Relaxed structures: Fm-3m ZrC(100) on R-3c Ba3W2O9(11-20)

7 cells of ZrC(100) on 1 of Ba3W2O9(11-20), with [01-3] along [1-10-1]; the film is strained by +4.8% and −0.6% in the plane and −0.6% along its normal. The learned potential PET-MAD placed the film on the substrate, for up to three pairs of terminations. DFT then relaxed up to 6 Å on each side of the interface, with the rest of the substrate held and the rest of the film rigid, and the same atoms of each slab alone.

The interface (24 Ba, 35 C, 72 O, 16 W and 35 Zr atoms), relaxed in r2SCAN+rVV10:
182
Lattice="7.4355 0 0 1.1505 10.8538 0 0 0 44.8" pbc="T T F"
O 4.464 1.005 7.224
O 7.255 4.43 7.226
O 2.724 8.14 7.329
Ba 2.149 2.719 7.405
Ba 5.052 6.382 7.39
Ba 7.838 9.904 7.39
O 2.521 5.45 7.984
O 7.627 7.282 7.975
O 5.259 9.002 7.979
O 2.929 10.826 7.988
O 6.897 1.887 8.175
O 4.831 3.538 8.181
W 1.82 6.961 8.707
W 3.626 9.315 8.711
W 4.969 1.579 8.828
W 6.759 3.844 8.83
O 3.739 7.344 9.488
O 1.71 8.93 9.49
O 5.578 0.059 9.652
O 3.359 1.84 9.664
O 0.939 3.585 9.658
O 6.157 5.365 9.654
O 5.867 2.712 10.355
O 1.367 6.413 10.381
O 4.078 9.866 10.385
Ba 0.675 0.909 10.52
Ba 3.624 4.524 10.52
Ba 6.442 8.142 10.552
Ba 4.411 0.922 12.207
Ba 7.317 4.505 12.207
O 5.044 6.389 12.234
Ba 2.722 8.14 12.158
O 7.835 9.892 12.234
O 2.147 2.713 12.4
O 7.082 1.836 13.047
O 4.647 3.591 13.047
O 1.874 0.074 13.061
O 2.419 5.353 13.061
O 7.441 7.348 13.137
O 5.439 8.932 13.137
W 1.238 1.565 13.874
W 3.055 3.862 13.874
W 5.531 6.992 13.874
W 7.348 9.289 13.874
O 3.148 1.922 14.611
O 1.145 3.505 14.611
O 6.167 5.5 14.687
O 3.94 7.263 14.701
O 1.504 9.018 14.701
O 6.712 10.78 14.687
O 6.44 8.14 15.348
O 0.751 0.962 15.514
O 3.542 4.465 15.514
Ba 1.269 6.349 15.541
Ba 4.175 9.932 15.541
Ba 5.864 2.713 15.59
Ba 2.147 2.713 17.208
O 4.469 0.962 17.284
O 7.26 4.465 17.284
Ba 4.986 6.349 17.257
Ba 7.893 9.932 17.257
O 2.722 8.14 17.45
O 2.449 5.5 18.111
O 7.657 7.263 18.097
O 5.222 9.018 18.097
O 2.994 10.78 18.111
O 6.865 1.922 18.187
O 4.863 3.505 18.187
W 4.956 1.565 18.924
W 6.773 3.862 18.924
W 1.813 6.992 18.924
W 3.63 9.289 18.924
O 5.592 0.074 19.737
O 6.137 5.353 19.737
O 3.723 7.348 19.661
O 1.721 8.932 19.661
O 3.364 1.836 19.751
O 0.929 3.591 19.751
O 5.864 2.713 20.398
Ba 0.693 0.922 20.591
Ba 3.6 4.505 20.591
O 1.326 6.389 20.564
Ba 6.44 8.14 20.64
O 4.117 9.892 20.564
Ba 2.72 8.14 22.214
Ba 4.389 0.894 22.269
Ba 7.338 4.527 22.268
O 5.06 6.392 22.341
O 7.815 9.881 22.345
O 2.143 2.709 22.51
O 1.845 0.099 23.153
O 7.079 1.775 23.234
O 4.644 3.644 23.23
O 2.442 5.319 23.153
O 7.449 7.344 23.186
O 5.426 8.929 23.184
W 1.268 1.586 24.035
W 3.02 3.832 24.034
W 5.548 6.945 24.004
W 7.326 9.328 24.008
O 3.212 1.914 24.618
O 1.077 3.505 24.621
O 6.23 5.443 24.741
O 6.644 10.829 24.744
O 3.93 7.234 24.786
O 1.507 9.037 24.792
Ba 1.343 6.427 25.332
O 6.434 8.137 25.332
Ba 4.096 9.844 25.331
Ba 5.863 2.716 25.404
O 0.992 1.028 25.763
O 3.304 4.387 25.762
Zr 1.404 1.174 28.123
Zr 2.903 4.236 28.121
C 6.661 0.403 28.347
C 3.686 1.923 28.267
C 0.623 3.483 28.268
C 5.084 5.003 28.345
C 2.019 6.6 28.26
C 3.441 9.659 28.26
Zr 7.232 5.781 28.418
Zr 4.256 7.369 28.355
C 6.449 8.129 28.372
Zr 1.204 8.892 28.357
Zr 5.663 10.48 28.416
Zr 5.872 2.703 28.508
Zr 6.722 0.379 30.624
C 1.463 1.161 30.58
Zr 3.618 1.94 30.602
C 5.872 2.703 30.641
Zr 0.691 3.467 30.603
C 2.845 4.246 30.581
Zr 5.022 5.028 30.624
C 7.272 5.798 30.604
Zr 2.047 6.554 30.602
C 4.234 7.343 30.582
Zr 6.447 8.13 30.633
C 1.226 8.918 30.582
Zr 3.413 9.707 30.602
C 5.622 10.462 30.604
C 6.688 0.378 32.944
Zr 1.459 1.153 32.944
C 3.666 1.928 32.944
Zr 5.872 2.704 32.944
C 0.643 3.479 32.944
Zr 2.85 4.254 32.944
C 5.056 5.029 32.944
Zr 7.263 5.805 32.944
C 2.034 6.58 32.944
Zr 4.241 7.355 32.944
C 6.447 8.13 32.944
Zr 1.218 8.906 32.944
C 3.425 9.681 32.944
Zr 5.632 10.456 32.944
Zr 6.686 0.38 35.251
C 1.457 1.152 35.287
Zr 3.664 1.931 35.251
C 5.87 2.703 35.287
Zr 0.641 3.481 35.251
C 2.847 4.253 35.287
Zr 5.054 5.032 35.251
C 7.261 5.804 35.287
Zr 2.032 6.582 35.251
C 4.238 7.354 35.287
Zr 6.445 8.133 35.251
C 1.216 8.905 35.287
Zr 3.423 9.683 35.251
C 5.629 10.455 35.287
Zr 1.456 1.153 37.522
Zr 5.869 2.703 37.522
Zr 2.846 4.254 37.522
Zr 7.26 5.804 37.522
Zr 4.237 7.355 37.522
Zr 1.215 8.905 37.522
Zr 5.628 10.456 37.522
C 6.687 0.377 37.589
C 3.665 1.927 37.589
C 0.643 3.478 37.589
C 5.056 5.028 37.589
C 2.034 6.579 37.589
C 6.447 8.13 37.589
C 3.424 9.68 37.589

The slab of R-3c Ba3W2O9(11-20) alone (24 Ba, 72 O and 16 W atoms), relaxed in r2SCAN+rVV10:
112
Lattice="7.4355 0 0 1.1505 10.8538 0 0 0 32" pbc="T T F"
O 4.464 1.005 6.826
O 7.255 4.43 6.828
O 2.724 8.14 6.931
Ba 2.149 2.719 7.007
Ba 5.052 6.382 6.993
Ba 7.838 9.904 6.992
O 2.521 5.45 7.586
O 7.627 7.282 7.577
O 5.259 9.002 7.582
O 2.929 10.826 7.59
O 6.897 1.887 7.777
O 4.831 3.538 7.783
W 1.82 6.961 8.31
W 3.626 9.315 8.314
W 4.969 1.579 8.431
W 6.759 3.844 8.432
O 3.739 7.344 9.09
O 1.71 8.93 9.092
O 5.578 0.059 9.254
O 3.359 1.84 9.266
O 0.939 3.585 9.26
O 6.157 5.365 9.256
O 5.867 2.712 9.957
O 1.367 6.413 9.983
O 4.078 9.866 9.987
Ba 0.675 0.909 10.122
Ba 3.624 4.524 10.122
Ba 6.442 8.142 10.154
Ba 4.411 0.922 11.809
Ba 7.317 4.505 11.809
O 5.044 6.389 11.836
Ba 2.722 8.14 11.76
O 7.835 9.892 11.836
O 2.147 2.713 12.002
O 7.082 1.836 12.649
O 4.647 3.591 12.649
O 1.874 0.074 12.663
O 2.419 5.353 12.663
O 7.441 7.348 12.739
O 5.439 8.932 12.739
W 1.238 1.565 13.476
W 3.055 3.862 13.476
W 5.531 6.992 13.476
W 7.348 9.289 13.476
O 3.148 1.922 14.213
O 1.145 3.505 14.213
O 6.167 5.5 14.289
O 3.94 7.263 14.303
O 1.504 9.018 14.303
O 6.712 10.78 14.289
O 6.44 8.14 14.95
O 0.751 0.962 15.116
O 3.542 4.465 15.116
Ba 1.269 6.349 15.143
Ba 4.175 9.932 15.143
Ba 5.864 2.713 15.192
Ba 2.147 2.713 16.81
O 4.469 0.962 16.887
O 7.26 4.465 16.887
Ba 4.986 6.349 16.859
Ba 7.893 9.932 16.859
O 2.722 8.14 17.053
O 2.449 5.5 17.713
O 7.657 7.263 17.7
O 5.222 9.018 17.7
O 2.994 10.78 17.713
O 6.865 1.922 17.79
O 4.863 3.505 17.79
W 4.956 1.565 18.526
W 6.773 3.862 18.526
W 1.813 6.992 18.526
W 3.63 9.289 18.526
O 5.592 0.074 19.34
O 6.137 5.353 19.34
O 3.723 7.348 19.263
O 1.721 8.932 19.263
O 3.364 1.836 19.353
O 0.929 3.591 19.353
O 5.864 2.713 20
Ba 0.693 0.922 20.194
Ba 3.6 4.505 20.194
O 1.326 6.389 20.166
Ba 6.44 8.14 20.242
O 4.117 9.892 20.166
Ba 2.72 8.141 21.844
Ba 4.397 0.898 21.869
Ba 7.331 4.528 21.867
O 2.142 2.711 22.048
O 5.077 6.413 22.017
O 7.792 9.861 22.018
O 1.857 0.056 22.748
O 7.076 1.837 22.737
O 4.644 3.583 22.736
O 2.429 5.365 22.752
O 7.45 7.341 22.906
O 5.421 8.932 22.909
W 1.252 1.574 23.569
W 3.034 3.845 23.569
W 5.532 6.955 23.689
W 7.34 9.318 23.691
O 3.176 1.884 24.228
O 1.11 3.535 24.23
O 6.224 5.447 24.419
O 3.907 7.271 24.433
O 1.532 9.002 24.43
O 6.649 10.827 24.422
Ba 5.863 2.716 24.978
Ba 1.327 6.38 25.008
Ba 4.109 9.896 25.009
O 6.438 8.136 25.065
O 0.753 0.994 25.174
O 3.537 4.422 25.175

The strained slab of Fm-3m ZrC(100) alone (35 C and 35 Zr atoms), relaxed in r2SCAN+rVV10:
70
Lattice="7.4355 0 0 1.1505 10.8538 0 0 0 22.4" pbc="T T F"
C 6.692 0.374 6.573
Zr 1.463 1.149 6.617
C 3.67 1.924 6.573
Zr 5.876 2.7 6.617
C 0.648 3.475 6.573
Zr 2.854 4.25 6.617
C 5.061 5.025 6.573
Zr 7.267 5.801 6.617
C 2.039 6.576 6.573
Zr 4.245 7.351 6.617
C 6.452 8.126 6.573
Zr 1.222 8.902 6.617
C 3.43 9.677 6.573
Zr 5.635 10.452 6.617
C 1.463 1.149 8.848
C 5.876 2.7 8.848
C 2.854 4.25 8.848
C 7.267 5.801 8.848
C 4.245 7.351 8.848
C 1.223 8.902 8.848
C 5.636 10.453 8.848
Zr 6.692 0.374 8.877
Zr 3.67 1.925 8.877
Zr 0.647 3.475 8.877
Zr 5.061 5.026 8.877
Zr 2.038 6.577 8.877
Zr 6.452 8.127 8.877
Zr 3.429 9.678 8.877
C 6.692 0.374 11.201
Zr 1.463 1.15 11.201
C 3.67 1.925 11.201
Zr 5.876 2.7 11.201
C 0.648 3.475 11.201
Zr 2.854 4.251 11.201
C 5.061 5.026 11.201
Zr 7.267 5.801 11.201
C 2.038 6.576 11.201
Zr 4.245 7.352 11.201
C 6.452 8.127 11.201
Zr 1.223 8.902 11.201
C 3.429 9.678 11.201
Zr 5.636 10.453 11.201
Zr 6.69 0.377 13.508
C 1.461 1.149 13.544
Zr 3.668 1.927 13.508
C 5.874 2.699 13.544
Zr 0.646 3.478 13.508
C 2.852 4.25 13.544
Zr 5.059 5.028 13.508
C 7.265 5.8 13.544
Zr 2.037 6.579 13.508
C 4.243 7.351 13.544
Zr 6.45 8.129 13.508
C 1.22 8.901 13.544
Zr 3.428 9.68 13.508
C 5.634 10.452 13.544
C 6.691 0.373 15.846
Zr 1.46 1.149 15.778
C 3.669 1.924 15.846
Zr 5.873 2.7 15.778
C 0.647 3.474 15.846
Zr 2.851 4.25 15.778
C 5.06 5.025 15.846
Zr 7.264 5.801 15.778
C 2.038 6.575 15.846
Zr 4.242 7.351 15.778
C 6.451 8.126 15.846
Zr 1.219 8.902 15.778
C 3.429 9.677 15.846
Zr 5.633 10.452 15.778
